Relaxed point defects in TeO3 (Fd-3m)

Each is one defect in a periodic cell, named by the atoms that it adds and removes. Nearby atoms may have rearranged, and its site needn't be the most stable one. Unless it was free, the lattice is the bulk crystal's, which may come from another functional.

One O vacancy (O47Te16, charge +2), loosely relaxed in r2SCAN:
63
Lattice="0 10.0227 0 -10.0227 0 0 0 0 10.0227" pbc="T T T"
Te -4.99 5.009 0.006
Te -2.5 7.509 -0.001
O -6.29 3.702 0.719
O -1.228 8.757 0.746
O -3.768 8.25 1.239
O -8.654 9.375 1.195
O -0.69 1.242 1.259
O -8.681 3.177 1.283
O -3.78 4.268 1.274
O -5.744 6.264 1.251
O -1.792 6.259 1.251
O -1.24 3.758 1.752
O -6.278 8.826 1.79
Te -0.022 2.512 2.509
Te -2.504 5.011 2.503
Te -4.989 7.511 2.501
Te -7.611 9.837 2.691
O -8.657 1.305 3.16
O -3.765 6.253 3.231
O -6.277 0.722 3.697
O -9.295 3.747 3.735
O -1.235 5.731 3.738
O -6.323 6.853 3.699
O -1.23 1.754 3.765
O -3.199 3.748 3.752
O -8.424 8.678 3.847
O -4.291 8.77 3.755
O -3.77 1.267 4.276
O -8.731 6.221 4.31
Te -4.989 0.004 5.011
Te -2.5 2.503 5.016
Te -0.006 5.006 5.002
Te -7.508 7.467 5.058
O -1.228 3.737 5.731
O -6.327 8.832 5.664
O -8.722 4.317 6.208
O -1.794 1.249 6.265
O -5.742 1.252 6.262
O -3.759 3.231 6.263
O -6.663 6.267 6.26
O -0.705 6.26 6.263
O -8.731 8.217 6.304
O -3.769 9.29 6.273
O -1.238 8.783 6.794
O -6.32 3.699 6.858
Te -4.991 2.499 7.516
Te -7.503 5.063 7.462
Te -0.006 7.521 7.517
Te -2.506 10.02 7.513
O -8.724 6.314 8.205
O -3.776 1.232 8.253
O -8.423 3.855 8.668
O -1.239 0.749 8.762
O -6.284 1.784 8.83
O -4.292 3.75 8.776
O -6.316 5.668 8.822
O -1.233 6.793 8.783
O -9.296 8.787 8.778
O -3.201 8.774 8.778
O -8.684 1.221 9.346
O -3.761 6.264 9.297
Te -7.621 2.695 9.829
Te -0.023 10.016 10.011

One O vacancy (O47Te16, charge +1, atomic moments summing to 0.8 μB), loosely relaxed in r2SCAN:
63
Lattice="0 10.0227 0 -10.0227 0 0 0 0 10.0227" pbc="T T T"
Te -4.992 5.006 0.007
O -6.265 3.713 0.727
O -1.239 8.749 0.733
O -1.792 6.256 1.25
O -3.753 8.234 1.243
O -8.702 9.343 1.19
O -0.698 1.24 1.263
O -8.728 3.2 1.286
O -3.766 4.278 1.271
O -5.733 6.26 1.251
O -1.253 3.759 1.765
O -6.252 8.805 1.775
Te -0.028 2.514 2.513
Te -2.505 5.014 2.509
Te -4.991 7.512 2.5
Te -7.573 9.907 2.619
O -8.698 1.316 3.183
O -3.766 6.253 3.233
O -6.247 0.731 3.714
O -9.315 3.764 3.749
O -1.243 5.737 3.747
O -6.31 6.839 3.711
O -1.24 1.768 3.773
O -3.202 3.752 3.758
O -8.347 8.721 3.804
O -4.289 8.765 3.759
O -3.753 1.263 4.289
O -8.748 6.245 4.308
Te -4.989 0.004 5.01
Te -2.5 2.507 5.022
Te -0.005 5.016 5.01
Te -7.509 7.489 5.037
O -1.237 3.749 5.736
O -6.311 8.818 5.679
O -8.738 4.316 6.229
O -5.732 1.252 6.261
O -1.792 1.252 6.268
O -3.758 3.233 6.265
O -6.705 6.269 6.26
O -0.723 6.263 6.264
O -8.748 8.221 6.281
O -3.767 9.288 6.272
O -6.307 3.713 6.843
O -1.245 8.776 6.791
Te -4.994 2.497 7.515
Te -7.506 5.047 7.478
Te -0.004 7.516 7.51
Te -2.506 10.016 7.51
O -3.765 1.234 8.241
O -8.738 6.296 8.208
O -8.355 3.818 8.706
O -1.252 0.738 8.763
O -6.265 1.777 8.808
O -4.292 3.751 8.772
O -6.305 5.679 8.812
O -1.24 6.789 8.773
O -9.314 8.776 8.762
O -3.203 8.767 8.773
O -8.726 1.215 9.329
O -3.76 6.26 9.295
Te -7.591 2.632 9.893
Te -2.502 7.503 10.017
Te -0.029 10.011 10.011

One Te vacancy (O48Te15, charge -6), loosely relaxed in r2SCAN:
63
Lattice="0 10.0227 0 -10.0227 0 0 0 0 10.0227" pbc="T T T"
Te -7.591 2.431 0.006
Te -5.012 5.012 0
O -6.27 3.755 0.623
O -1.266 8.742 0.683
O -0.644 1.292 1.241
O -8.724 9.375 1.24
O -6.679 1.358 1.343
O -8.666 3.342 1.341
O -3.808 4.261 1.291
O -5.76 6.218 1.29
O -1.821 6.245 1.286
O -3.767 8.199 1.291
O -1.256 3.81 1.822
O -6.204 8.77 1.822
Te -7.583 0.011 2.42
Te -10.011 2.436 2.421
Te -2.505 5.01 2.507
Te -5.008 7.518 2.509
O -3.798 6.222 3.244
O -8.665 1.355 3.321
O -9.396 3.754 3.749
O -6.268 0.625 3.752
O -1.272 1.814 3.775
O -3.235 3.775 3.782
O -1.301 5.76 3.817
O -6.246 6.788 3.781
O -4.259 8.72 3.822
O -8.206 8.75 3.775
O -3.804 1.286 4.265
O -8.736 6.219 4.265
Te -5.011 -0.001 5.012
Te -2.497 2.496 5.011
Te 0.001 5.01 5.01
Te -7.525 7.525 5.011
O -1.286 3.801 5.757
O -6.219 8.735 5.759
O -5.763 1.301 6.204
O -1.815 1.269 6.246
O -3.775 3.233 6.241
O -8.721 4.259 6.203
O -6.788 6.245 6.24
O -8.751 8.206 6.248
O -0.626 6.266 6.271
O -3.756 9.397 6.275
O -1.358 8.664 6.702
O -6.223 3.798 6.779
Te -5.012 2.504 7.515
Te -7.518 5.009 7.514
Te -0.013 7.583 7.602
Te -2.437 10.01 7.603
O -3.812 1.255 8.201
O -8.769 6.208 8.2
O -6.248 1.822 8.736
O -8.2 3.771 8.734
O -4.263 3.806 8.733
O -6.217 5.76 8.732
O -1.359 6.675 8.678
O -3.342 8.666 8.684
O -1.293 0.647 8.781
O -9.379 8.726 8.782
O -8.748 1.272 9.339
O -3.755 6.27 9.399
Te -2.43 7.588 10.017

One Te vacancy (O48Te15, charge -4), loosely relaxed in r2SCAN:
63
Lattice="0 10.0227 0 -10.0227 0 0 0 0 10.0227" pbc="T T T"
Te -7.554 2.465 0.025
O -1.268 8.743 0.622
O -6.261 3.766 0.66
O -0.557 1.235 1.271
O -8.668 3.34 1.347
O -3.795 4.266 1.278
O -5.756 6.23 1.277
O -1.816 6.233 1.267
O -3.785 8.206 1.27
O -8.775 9.486 1.252
O -6.675 1.357 1.35
O -1.263 3.76 1.814
O -6.258 8.76 1.81
Te -7.553 0.043 2.463
Te -9.98 2.461 2.462
Te -2.506 4.999 2.501
Te -5.02 7.519 2.503
O -3.791 6.23 3.227
O -8.653 1.364 3.343
O -6.251 0.666 3.761
O -1.253 1.804 3.774
O -9.354 3.769 3.756
O -3.23 3.762 3.777
O -1.285 5.737 3.793
O -6.258 6.791 3.775
O -4.282 8.735 3.798
O -8.22 8.762 3.759
O -3.78 1.264 4.281
O -8.757 6.241 4.273
Te -2.49 2.489 5.012
Te -10.021 5.007 5.011
Te -7.534 7.531 5.007
Te -5.015 10.019 5.015
O -1.265 3.775 5.746
O -6.25 8.755 5.748
O -5.74 1.286 6.233
O -3.764 3.229 6.246
O -8.736 4.279 6.229
O -6.796 6.257 6.244
O -8.773 8.215 6.243
O -1.806 1.253 6.255
O -0.669 6.246 6.264
O -3.777 9.355 6.27
O -1.374 8.65 6.678
O -6.23 3.792 6.796
Te -5 2.507 7.525
Te -7.518 5.02 7.521
Te -0.045 7.554 7.555
Te -2.465 9.978 7.561
O -3.756 1.266 8.211
O -8.761 6.259 8.208
O -4.262 3.798 8.744
O -6.229 5.758 8.743
O -1.356 6.678 8.675
O -3.343 8.669 8.681
O -9.468 8.782 8.749
O -1.236 0.543 8.762
O -6.227 1.819 8.762
O -8.205 3.785 8.756
O -8.739 1.27 9.399
O -3.763 6.262 9.365
Te -5.011 5.012 10.021
Te -2.462 7.557 10.001

One Te vacancy (O48Te15, charge -2), loosely relaxed in r2SCAN:
63
Lattice="0 10.0227 0 -10.0227 0 0 0 0 10.0227" pbc="T T T"
O -8.588 0.978 0.05
Te -4.987 5.19 0.006
Te -7.446 2.634 0.216
Te -2.308 7.608 0.167
O -8.01 9.847 0.599
O -6.401 4.108 0.739
O -0.933 1.107 1.219
O -8.931 3.283 1.207
O -5.715 6.529 1.158
O -3.938 4.373 1.367
O -1.797 6.166 1.403
O -3.625 8.31 1.498
O -6.62 1.723 1.707
O -1.457 3.676 1.828
O -6.059 9.019 1.888
Te -0.237 2.307 2.338
Te -7.426 0.151 2.513
Te -2.593 4.97 2.588
Te -4.96 7.595 2.569
O -8.93 1.098 3.12
O -3.804 6.266 3.321
O -8.219 8.661 3.505
O -9.422 3.538 3.69
O -6.295 6.779 3.68
O -1.434 1.687 3.753
O -3.345 3.745 3.859
O -1.317 5.593 3.86
O -6.477 0.755 4.045
O -4.39 8.756 3.972
O -8.789 6.098 4.179
O -3.966 1.269 4.428
Te -7.611 7.443 4.88
Te -2.577 2.438 5.035
Te -10.007 4.806 4.953
Te -5.161 10.007 5.177
O -1.23 3.583 5.756
O -6.452 8.719 5.757
O -8.961 8.119 6.027
O -6.849 6.181 6.134
O -1.882 1.093 6.194
O -8.711 4.171 6.213
O -0.712 6.016 6.247
O -3.741 3.197 6.358
O -3.957 9.252 6.425
O -5.786 1.191 6.522
O -1.463 8.541 6.717
O -6.201 3.725 6.849
Te -0.1 7.37 7.389
Te -7.493 4.972 7.482
Te -2.556 9.923 7.513
Te -4.955 2.508 7.665
O -8.695 6.281 8.137
O -3.617 1.328 8.309
O -9.378 8.884 8.445
O -0.939 0.533 8.493
O -8.186 3.67 8.74
O -6.192 5.795 8.661
O -1.167 6.695 8.75
O -4.27 3.841 8.859
O -3.211 8.861 8.877
O -6.138 1.854 9.025
O -0.408 9.454 9.202
O -3.649 6.381 9.421

One Te vacancy (O48Te15, charge -3, atomic moments summing to 0.9 μB), loosely relaxed in r2SCAN:
63
Lattice="0 10.0227 0 -10.0227 0 0 0 0 10.0227" pbc="T T T"
Te -7.459 2.493 0.038
Te -2.411 7.571 0.069
O -6.335 3.904 0.656
O -1.202 8.637 0.815
O -8.762 3.263 1.222
O -5.799 6.322 1.222
O -8.777 9.89 1.156
O -0.512 1.096 1.332
O -3.871 4.252 1.276
O -1.838 6.115 1.255
O -3.763 8.231 1.351
O -6.602 1.496 1.454
O -1.337 3.639 1.797
O -6.269 8.859 1.815
Te -7.491 0.153 2.519
Te -9.99 2.462 2.475
Te -2.567 4.944 2.5
Te -5.047 7.534 2.505
O -3.865 6.182 3.217
O -8.626 1.442 3.381
O -9.348 3.843 3.654
O -6.352 6.814 3.715
O -8.26 8.827 3.693
O -6.241 0.738 3.847
O -1.229 1.766 3.764
O -3.262 3.682 3.76
O -1.365 5.666 3.812
O -4.353 8.695 3.869
O -8.857 6.299 4.235
O -3.761 1.196 4.313
Te -2.479 2.439 5.001
Te -0.016 4.991 4.984
Te -7.599 7.555 4.968
Te -5.029 10.006 5.082
O -1.201 3.677 5.714
O -6.354 8.795 5.747
O -1.795 1.156 6.187
O -3.711 3.234 6.244
O -8.707 4.266 6.165
O -6.843 6.261 6.189
O -8.86 8.209 6.192
O -5.697 1.285 6.32
O -0.726 6.15 6.286
O -3.864 9.301 6.379
O -1.47 8.544 6.639
O -6.194 3.785 6.805
Te -4.914 2.537 7.549
Te -7.515 5.006 7.483
Te -0.102 7.5 7.512
Te -2.444 9.944 7.539
O -3.598 1.336 8.226
O -8.779 6.241 8.187
O -1.029 0.444 8.61
O -8.185 3.674 8.682
O -4.229 3.875 8.736
O -6.249 5.778 8.706
O -1.357 6.677 8.706
O -9.593 8.837 8.657
O -3.261 8.765 8.804
O -6.06 1.856 8.874
O -8.471 1.067 9.429
O -3.779 6.358 9.379
Te -5.012 5.09 10.005

One Te vacancy (O48Te15, charge -1, atomic moments summing to 0.8 μB), loosely relaxed in r2SCAN:
63
Lattice="0 10.0227 0 -10.0227 0 0 0 0 10.0227" pbc="T T T"
Te -4.977 5.156 0
Te -2.34 7.586 0.127
O -8.727 0.974 0.153
Te -7.441 2.629 0.212
O -8.184 9.834 0.671
O -6.368 4.065 0.757
O -0.759 1.225 1.135
O -5.701 6.49 1.152
O -8.879 3.326 1.267
O -3.888 4.349 1.337
O -1.789 6.171 1.393
O -3.65 8.292 1.461
O -6.637 1.675 1.679
O -1.399 3.675 1.826
O -6.112 8.984 1.85
Te -0.122 2.435 2.446
Te -7.436 0.12 2.532
Te -2.579 4.977 2.582
Te -4.976 7.583 2.553
O -8.947 1.099 3.128
O -3.803 6.262 3.306
O -8.235 8.67 3.532
O -1.42 1.699 3.675
O -6.306 6.774 3.673
O -9.348 3.58 3.772
O -3.336 3.735 3.829
O -1.292 5.589 3.848
O -4.396 8.781 3.917
O -6.479 0.759 4.035
O -8.798 6.119 4.218
O -3.955 1.269 4.388
Te -7.592 7.441 4.901
Te -2.583 2.439 5.01
Te 0.001 4.852 5.007
Te -5.148 10.002 5.152
O -1.232 3.575 5.73
O -6.423 8.709 5.749
O -6.845 6.165 6.143
O -8.927 8.132 6.062
O -1.868 1.095 6.153
O -3.758 3.181 6.334
O -8.752 4.186 6.273
O -0.741 6.048 6.277
O -3.926 9.241 6.372
O -5.787 1.168 6.505
O -1.434 8.56 6.719
O -6.237 3.7 6.854
Te -0.076 7.399 7.409
Te -7.495 4.975 7.502
Te -2.555 9.926 7.481
Te -4.976 2.489 7.644
O -8.688 6.295 8.157
O -3.634 1.309 8.286
O -0.972 0.551 8.506
O -9.39 8.917 8.484
O -6.192 5.774 8.674
O -8.204 3.675 8.78
O -1.143 6.711 8.768
O -3.213 8.849 8.841
O -4.287 3.791 8.859
O -6.189 1.812 9.007
O -0.46 9.455 9.201
O -3.644 6.342 9.387

One interstitial Te atom (O48Te17, charge +4), loosely relaxed in r2SCAN:
65
Lattice="0 10.0227 0 -10.0227 0 0 0 0 10.0227" pbc="T T T"
O -6.185 3.607 0.71
O -1.401 8.849 0.714
O -6.872 1.176 1.169
O -8.712 3.309 1.241
O -1.704 6.323 1.248
O -3.833 8.159 1.178
O -0.811 1.335 1.331
O -3.679 4.197 1.332
O -5.679 6.085 1.345
O -8.949 9.368 1.349
O -6.377 8.658 1.677
O -1.393 3.621 1.842
Te -2.822 2.182 2.183
Te -9.784 2.529 2.526
Te -2.487 5.247 2.529
Te -5.081 7.508 2.467
Te -7.522 9.959 2.467
O -8.704 1.252 3.304
O -3.776 6.315 3.304
O -6.178 0.716 3.604
O -1.387 1.834 3.622
O -3.176 3.615 3.62
O -4.294 8.842 3.613
O -9.311 3.797 3.778
O -1.234 5.726 3.793
O -6.25 6.816 3.783
O -8.217 8.799 3.788
O -3.674 1.325 4.198
O -8.762 6.29 4.283
Te -5.03 10 4.943
Te -7.506 7.534 5.038
Te -9.964 5.074 5.074
Te -2.483 2.523 5.248
O -1.221 3.781 5.723
O -6.242 8.792 5.731
O -5.672 1.351 6.083
O -3.662 9.353 6.089
O -1.704 1.242 6.325
O -3.765 3.306 6.321
O -8.752 4.282 6.279
O -6.784 6.275 6.272
O -0.733 6.278 6.287
O -8.761 8.253 6.277
O -6.24 3.789 6.821
O -1.224 8.791 6.825
Te -5.077 2.469 7.509
Te -7.503 5.04 7.53
Te -9.995 7.529 7.534
Te -2.545 9.953 7.512
O -3.836 1.175 8.156
O -8.758 6.274 8.252
O -6.379 1.674 8.653
O -3.338 8.655 8.66
O -8.218 3.789 8.79
O -6.238 5.729 8.788
O -1.221 6.815 8.798
O -9.304 8.794 8.791
O -1.409 0.717 8.854
O -4.291 3.606 8.85
O -8.955 1.357 9.348
O -3.658 6.083 9.355
Te -7.526 2.468 9.951
Te -5.031 4.942 10
Te -2.542 7.509 9.957
Te -0.069 10.005 9.999

O in place of one Te atom (O49Te15, charge +2), loosely relaxed in r2SCAN:
64
Lattice="0 10.0227 0 -10.0227 0 0 0 0 10.0227" pbc="T T T"
Te -7.338 2.595 0.12
Te -2.431 7.598 0.158
O -8.409 9.868 0.635
O -0.653 10.011 0.665
O -6.345 4.055 0.75
O -9.021 2.943 0.973
O -1.2 1.202 1.074
O -5.653 6.507 1.114
O -3.816 4.402 1.282
O -1.271 8.975 1.329
O -1.742 6.319 1.387
O -3.669 8.335 1.41
O -6.662 1.677 1.674
O -1.336 3.748 1.746
O -6.112 9.003 1.796
Te -0.146 2.433 2.422
Te -7.42 0.133 2.547
Te -4.996 7.581 2.549
Te -2.557 5.011 2.569
O -9.08 0.972 3.002
O -3.784 6.291 3.283
O -8.234 8.673 3.482
O -1.43 1.666 3.613
O -6.321 6.766 3.647
O -9.308 3.604 3.652
O -3.279 3.708 3.766
O -1.3 5.607 3.864
O -4.422 8.779 3.911
O -6.495 0.804 4.033
O -8.811 6.121 4.19
O -3.937 1.231 4.397
Te -7.609 7.449 4.871
Te -2.55 2.406 4.972
Te -9.988 4.833 4.992
Te -5.177 10.012 5.163
O -1.123 3.473 5.669
O -6.502 8.766 5.733
O -9.039 8.134 5.946
O -1.813 0.962 6.062
O -6.84 6.233 6.145
O -8.68 4.181 6.218
O -3.66 3.215 6.296
O -0.748 5.931 6.394
O -5.753 1.23 6.491
O -4.042 9.2 6.474
O -1.703 8.283 6.682
O -6.154 3.767 6.848
Te -0.111 7.424 7.349
Te -2.552 9.856 7.408
Te -7.468 5.008 7.47
Te -4.878 2.543 7.594
O -9.673 9.43 7.925
O -8.706 6.375 8.15
O -3.479 1.328 8.21
O -0.674 0.122 8.389
O -8.142 3.653 8.725
O -6.198 5.818 8.679
O -4.189 3.862 8.802
O -5.969 1.856 9.022
O -0.902 7.196 9.105
O -3.045 9.03 9.073
O -3.599 6.374 9.304
O -8.016 0.617 9.65
Te -4.96 5.162 9.979

O in place of one Te atom (O49Te15, charge -2), loosely relaxed in r2SCAN:
64
Lattice="0 10.0227 0 -10.0227 0 0 0 0 10.0227" pbc="T T T"
Te -7.571 2.45 0.008
O -0.414 9.631 0.235
O -6.281 3.739 0.711
O -1.202 8.838 0.861
O -3.754 4.318 1.232
O -5.7 6.264 1.234
O -1.797 6.313 1.248
O -3.712 8.223 1.246
O -6.709 1.312 1.334
O -0.878 1.329 1.295
O -8.707 3.314 1.338
O -8.702 9.151 1.298
O -1.245 3.839 1.782
O -6.183 8.775 1.778
Te 0 2.485 2.44
Te -7.537 10.018 2.439
Te -2.503 5.023 2.502
Te -5.003 7.52 2.504
O -8.768 1.254 3.215
O -3.754 6.269 3.223
O -6.275 0.654 3.76
O -1.263 1.84 3.78
O -9.372 3.75 3.763
O -3.244 3.779 3.75
O -1.269 5.773 3.765
O -6.242 6.774 3.75
O -8.183 8.756 3.778
O -4.248 8.755 3.762
O -3.771 1.264 4.283
O -8.758 6.25 4.285
Te -2.515 2.522 5.007
Te -0.007 5.022 5.009
Te -7.497 7.509 5.004
Te -5.004 10.015 5.003
O -1.318 3.835 5.737
O -6.187 8.705 5.738
O -5.754 1.242 6.231
O -1.778 1.294 6.245
O -3.787 3.23 6.244
O -8.782 4.267 6.235
O -6.792 6.236 6.244
O -8.731 8.241 6.24
O -0.699 6.293 6.269
O -3.729 9.327 6.265
O -6.264 3.759 6.76
O -1.279 8.745 6.764
Te -2.461 0.035 7.518
Te -5.036 2.487 7.498
Te -7.535 4.987 7.499
Te -9.986 7.563 7.519
O -3.8 1.24 8.19
O -8.777 6.226 8.19
O -4.298 3.758 8.744
O -6.26 5.722 8.743
O -1.347 0.737 8.801
O -6.245 1.808 8.756
O -8.213 3.778 8.757
O -1.266 6.793 8.778
O -9.29 8.678 8.8
O -3.228 8.755 8.776
O -3.803 6.217 9.256
O -8.773 1.254 9.477
Te -5.053 4.966 10.009
Te -2.58 7.441 9.951

O in place of one Te atom (O49Te15, charge -4), loosely relaxed in r2SCAN:
64
Lattice="0 10.0227 0 -10.0227 0 0 0 0 10.0227" pbc="T T T"
Te -5.014 4.987 0.014
O -6.282 3.749 0.685
O -0.244 9.655 0.96
O -0.989 1.541 1.171
O -3.752 8.265 1.198
O -8.592 9.007 1.188
O -6.742 1.317 1.35
O -3.796 4.311 1.329
O -5.715 6.259 1.268
O -1.816 6.327 1.26
O -1.124 8.811 1.287
O -8.691 3.33 1.361
O -1.216 3.939 1.809
O -6.195 8.802 1.753
Te -0.061 2.506 2.391
Te -7.569 9.993 2.409
Te -2.493 5.091 2.519
Te -4.972 7.568 2.462
O -8.912 1.134 3.114
O -3.719 6.357 3.248
O -6.195 6.821 3.741
O -8.188 8.729 3.737
O -4.283 8.859 3.702
O -6.368 0.69 3.768
O -1.315 1.854 3.751
O -9.357 3.673 3.772
O -3.21 3.87 3.817
O -1.219 5.785 3.783
O -8.674 6.183 4.241
O -3.856 1.378 4.263
Te -5.045 0.054 4.973
Te -2.506 2.539 5.023
Te -9.982 4.99 4.992
Te -7.483 7.504 4.985
O -6.203 8.742 5.707
O -1.259 3.806 5.753
O -5.781 1.292 6.221
O -1.813 1.276 6.237
O -8.69 4.246 6.185
O -6.745 6.245 6.227
O -0.613 6.259 6.227
O -8.735 8.21 6.178
O -3.747 9.383 6.159
O -3.763 3.255 6.276
O -1.338 8.662 6.628
O -6.209 3.788 6.779
Te -5.014 2.493 7.529
Te -7.495 5.003 7.501
Te -10.013 7.575 7.514
Te -2.479 9.964 7.507
O -8.752 6.205 8.14
O -3.819 1.219 8.161
O -3.414 8.571 8.545
O -1.336 6.665 8.63
O -8.197 3.781 8.737
O -6.215 5.731 8.748
O -6.246 1.816 8.763
O -4.268 3.753 8.785
O -9.388 8.653 8.773
O -1.432 0.402 8.864
O -3.741 6.21 9.365
O -8.786 1.256 9.481
Te -2.481 7.55 9.894
Te -7.598 2.455 10.019

O in place of one Te atom (O49Te15, charge +3, atomic moments summing to 0.8 μB), loosely relaxed in r2SCAN:
64
Lattice="0 10.0227 0 -10.0227 0 0 0 0 10.0227" pbc="T T T"
Te -7.34 2.632 0.127
Te -2.448 7.541 0.128
O -8.258 9.751 0.519
O -0.739 0.01 0.71
O -6.335 4.057 0.79
O -9.028 2.99 0.974
O -1.264 1.198 1.146
O -5.655 6.499 1.122
O -3.799 4.414 1.267
O -1.724 6.312 1.368
O -3.679 8.317 1.357
O -1.318 9.003 1.359
O -6.673 1.655 1.645
O -1.343 3.74 1.742
O -6.109 8.99 1.794
Te -0.138 2.459 2.434
Te -4.99 7.577 2.549
Te -7.406 0.119 2.55
Te -2.554 5.01 2.568
O -9.091 0.947 2.918
O -3.759 6.308 3.28
O -8.244 8.687 3.499
O -1.391 1.681 3.647
O -9.276 3.605 3.66
O -6.316 6.778 3.659
O -3.281 3.717 3.768
O -1.27 5.607 3.83
O -4.403 8.793 3.888
O -6.483 0.816 4.02
O -8.82 6.145 4.217
O -3.92 1.232 4.393
Te -7.602 7.46 4.886
Te -2.553 2.423 4.977
Te -9.986 4.828 4.985
Te -5.166 10.013 5.151
O -1.13 3.489 5.672
O -6.488 8.774 5.731
O -9.017 8.156 6.008
O -1.809 0.985 6.078
O -8.693 4.189 6.232
O -6.841 6.241 6.164
O -3.661 3.211 6.316
O -0.786 5.933 6.361
O -5.745 1.217 6.487
O -4.025 9.182 6.457
O -1.664 8.317 6.686
O -6.165 3.759 6.846
Te -0.121 7.377 7.342
Te -2.56 9.87 7.394
Te -7.467 5.002 7.475
Te -4.896 2.533 7.599
O -9.644 9.375 8.123
O -0.545 0.261 8.23
O -3.502 1.305 8.226
O -8.728 6.353 8.155
O -8.159 3.666 8.739
O -6.219 5.814 8.695
O -4.212 3.832 8.827
O -6.027 1.835 9.007
O -0.916 7.105 9.091
O -2.954 9.044 9.082
O -3.629 6.365 9.261
O -8.181 0.664 9.641
Te -4.973 5.155 9.98

O in place of one Te atom (O49Te15, charge +1, atomic moments summing to 0.9 μB), loosely relaxed in r2SCAN:
64
Lattice="0 10.0227 0 -10.0227 0 0 0 0 10.0227" pbc="T T T"
Te -7.33 2.606 0.124
Te -2.405 7.656 0.189
O -8.343 9.807 0.6
O -0.649 10.001 0.721
O -6.324 4.054 0.755
O -9.014 2.917 0.97
O -1.245 1.186 1.103
O -5.674 6.503 1.14
O -3.82 4.409 1.285
O -1.747 6.318 1.378
O -3.684 8.356 1.426
O -1.224 8.901 1.366
O -6.659 1.662 1.664
O -1.352 3.749 1.74
O -6.117 8.999 1.806
Te -0.188 2.397 2.401
Te -7.42 0.128 2.555
Te -2.55 5.025 2.557
Te -4.985 7.587 2.552
O -9.064 0.971 2.999
O -3.773 6.3 3.286
O -8.224 8.659 3.479
O -1.438 1.67 3.646
O -9.345 3.579 3.64
O -6.297 6.765 3.659
O -3.267 3.726 3.768
O -1.276 5.619 3.839
O -4.42 8.787 3.918
O -6.489 0.798 4.037
O -8.763 6.08 4.163
O -3.952 1.251 4.402
Te -7.599 7.435 4.868
Te -2.557 2.419 4.984
Te -9.98 4.834 4.98
Te -5.168 10.018 5.179
O -1.146 3.514 5.676
O -6.491 8.761 5.73
O -9.018 8.091 5.916
O -1.825 1.01 6.075
O -6.825 6.226 6.148
O -8.679 4.177 6.216
O -3.674 3.236 6.298
O -0.732 5.959 6.361
O -5.759 1.243 6.493
O -4.029 9.228 6.484
O -1.723 8.276 6.661
O -6.161 3.766 6.864
Te -0.113 7.454 7.341
Te -2.516 9.87 7.42
Te -7.475 5.014 7.478
Te -4.871 2.547 7.604
O -9.706 9.417 7.803
O -8.712 6.363 8.141
O -3.487 1.342 8.219
O -0.728 0.049 8.39
O -8.143 3.666 8.738
O -6.207 5.826 8.695
O -4.192 3.888 8.799
O -5.973 1.861 9.021
O -0.944 7.162 9.075
O -3.088 9.023 9.059
O -3.609 6.419 9.342
O -8 0.598 9.625
Te -4.947 5.193 9.983

O in place of one Te atom (O49Te15, charge -1, atomic moments summing to 2.5 μB), loosely relaxed in r2SCAN:
64
Lattice="0 10.0227 0 -10.0227 0 0 0 0 10.0227" pbc="T T T"
Te -7.49 2.546 0.165
O -1.493 9.073 0.621
O -6.148 3.775 0.742
O -0.579 1.571 1.1
O -5.658 6.279 1.147
O -8.649 9.484 1.084
O -3.65 4.322 1.223
O -3.8 8.223 1.202
O -6.629 1.383 1.431
O -1.784 6.408 1.357
O -8.543 3.421 1.52
O -6.238 8.778 1.775
O -1.117 3.967 1.893
Te -7.525 0.027 2.463
Te -9.95 2.568 2.525
Te -5.036 7.512 2.463
Te -2.482 5.061 2.552
O -3.799 6.262 3.22
O -8.784 1.239 3.262
O -1.309 1.826 3.705
O -6.292 6.704 3.669
O -8.225 8.684 3.655
O -4.308 8.754 3.719
O -6.347 0.673 3.835
O -3.253 3.769 3.75
O -9.329 3.683 3.944
O -1.327 5.776 3.904
O -3.809 1.231 4.287
O -8.815 6.189 4.294
Te -7.522 7.44 4.928
Te -2.547 2.492 4.989
Te -5.052 9.972 4.985
Te -0.05 4.989 5.098
O -6.241 8.645 5.681
O -1.344 3.761 5.786
O -8.778 8.184 6.141
O -3.848 3.151 6.238
O -6.821 6.155 6.181
O -3.756 9.224 6.171
O -5.773 1.128 6.308
O -1.835 1.239 6.269
O -8.862 4.265 6.385
O -0.735 6.242 6.375
O -6.337 3.662 6.79
O -1.227 8.763 6.809
Te -5.079 2.428 7.532
Te -7.514 4.975 7.537
Te -9.95 7.545 7.514
Te -2.575 9.946 7.454
O -3.837 1.159 8.206
O -8.664 6.311 8.229
O -9.003 8.889 8.475
O -3.272 8.617 8.638
O -6.148 5.682 8.682
O -6.337 1.776 8.812
O -4.268 3.674 8.752
O -1.457 0.621 8.922
O -8.202 3.802 8.886
O -1.055 6.918 8.927
O -3.619 6.154 9.249
O -0.76 9.593 9.552
O -8.849 1.275 9.882
Te -4.932 4.972 9.981
Te -2.523 7.51 10.003
